Relaxed crystal structures

Ti5Ta (P-62m), relaxed in r2SCAN:
{"group": "P-62m", "cell": {"a": 5.075, "c": 4.703}, "sites": [["Ti", "2c", "1/3", "2/3", 0], ["Ti", "3g", 0.331, 0, 0.5], ["Ta", "1a", 0, 0, 0]]}

Ti5Cu (Cmmm), relaxed in r2SCAN:
{"group": "Cmmm", "cell": {"a": 4.082, "b": 11.583, "c": 4.148}, "sites": [["Ti", "2a", 0, 0, 0], ["Ti", "4i", 0, 0.3302, 0], ["Ti", "4j", 0, 0.1646, 0.5], ["Cu", "2c", 0.5, 0, 0.5]]}

Ti5Rh (P4/mmm), relaxed in r2SCAN:
{"group": "P4/mmm", "cell": {"a": 3.04, "c": 10.659}, "sites": [["Ti", "1a", 0, 0, 0], ["Ti", "2g", 0, 0, 0.3512], ["Ti", "2h", 0.5, 0.5, 0.1825], ["Rh", "1d", 0.5, 0.5, 0.5]]}

Ti5Ir (Cmmm), relaxed in r2SCAN:
{"group": "Cmmm", "cell": {"a": 3.132, "b": 13.859, "c": 4.485}, "sites": [["Ti", "2a", 0, 0, 0], ["Ti", "4i", 0, 0.3329, 0], ["Ti", "4j", 0, 0.1596, 0.5], ["Ir", "2c", 0.5, 0, 0.5]]}

Ti5Ir (Cmmm), relaxed in PBEsol:
{"group": "Cmmm", "cell": {"a": 3.035, "b": 13.683, "c": 4.498}, "sites": [["Ti", "2a", 0, 0, 0], ["Ti", "4i", 0, 0.3329, 0], ["Ti", "4j", 0, 0.1612, 0.5], ["Ir", "2c", 0.5, 0, 0.5]]}

Ti5Co (Cmcm), relaxed in r2SCAN:
{"group": "Cmcm", "cell": {"a": 5.442, "b": 8.091, "c": 8.665}, "sites": [["Ti", "4a", 0, 0, 0], ["Ti", "8f", 0, 0.3434, 0.0617], ["Ti", "8g", 0.2374, 0.611, 0.25], ["Co", "4c", 0, 0.8582, 0.25]]}

Ti5Pt (Cmmm), relaxed in r2SCAN:
{"group": "Cmmm", "cell": {"a": 4.392, "b": 13.716, "c": 3.299}, "sites": [["Ti", "2a", 0, 0, 0], ["Ti", "4i", 0, 0.34, 0], ["Ti", "4j", 0, 0.1725, 0.5], ["Pt", "2c", 0.5, 0, 0.5]]}

Ti5Mo (P-1), relaxed in r2SCAN:
{"group": "P-1", "cell": {"a": 2.871, "b": 5.424, "c": 6.93, "alpha": 77.25, "beta": 78.62, "gamma": 75.79}, "sites": [["Ti", "1a", 0, 0, 0], ["Ti", "2i", 0.2229, 0.1866, 0.3295], ["Ti", "2i", 0.4641, 0.3356, 0.6791], ["Mo", "1e", 0.5, 0.5, 0]]}

Ti5Nb (Cm), relaxed in r2SCAN:
{"group": "Cm", "cell": {"a": 10.84, "b": 2.787, "c": 8.027, "beta": 120.29}, "sites": [["Ti", "2a", 0, 0, 0], ["Ti", "2a", -0.0019, 0, 0.6599], ["Ti", "2a", 0.252, 0, 0.6564], ["Ti", "2a", 0.4928, 0, 0.3292], ["Ti", "2a", 0.7449, 0, 0.3247], ["Nb", "2a", 0.7476, 0, 0.9921]]}

Ti5V (Amm2), relaxed in r2SCAN:
{"group": "Amm2", "cell": {"a": 4.328, "b": 10.041, "c": 4.702}, "sites": [["Ti", "2a", 0, 0, 0], ["Ti", "4d", 0, 0.1615, 0.4945], ["Ti", "4e", 0.5, 0.1631, 0.9329], ["V", "2b", 0.5, 0, 0.4359]]}

Ti5V (Amm2), no spin, relaxed in r2SCAN:
{"group": "Amm2", "cell": {"a": 4.318, "b": 9.673, "c": 4.756}, "sites": [["Ti", "2a", 0, 0, 0], ["Ti", "4d", 0, 0.1592, 0.4738], ["Ti", "4e", 0.5, 0.1623, 0.8766], ["V", "2b", 0.5, 0, 0.3675]]}

Ti5Ru (P4/mmm), relaxed in r2SCAN:
{"group": "P4/mmm", "cell": {"a": 3.055, "c": 10.534}, "sites": [["Ti", "1a", 0, 0, 0], ["Ti", "2g", 0, 0, 0.356], ["Ti", "2h", 0.5, 0.5, 0.1818], ["Ru", "1d", 0.5, 0.5, 0.5]]}

Ti5Sb (Cmmm), relaxed in r2SCAN:
{"group": "Cmmm", "cell": {"a": 4.114, "b": 13.203, "c": 3.938}, "sites": [["Ti", "2a", 0, 0, 0], ["Ti", "4i", 0, 0.3288, 0], ["Ti", "4j", 0, 0.172, 0.5], ["Sb", "2c", 0.5, 0, 0.5]]}

Ti5In (Cmmm), relaxed in r2SCAN:
{"group": "Cmmm", "cell": {"a": 4.115, "b": 12.716, "c": 4.132}, "sites": [["Ti", "2a", 0, 0, 0], ["Ti", "4i", 0, 0.3266, 0], ["Ti", "4j", 0, 0.1729, 0.5], ["In", "2c", 0.5, 0, 0.5]]}
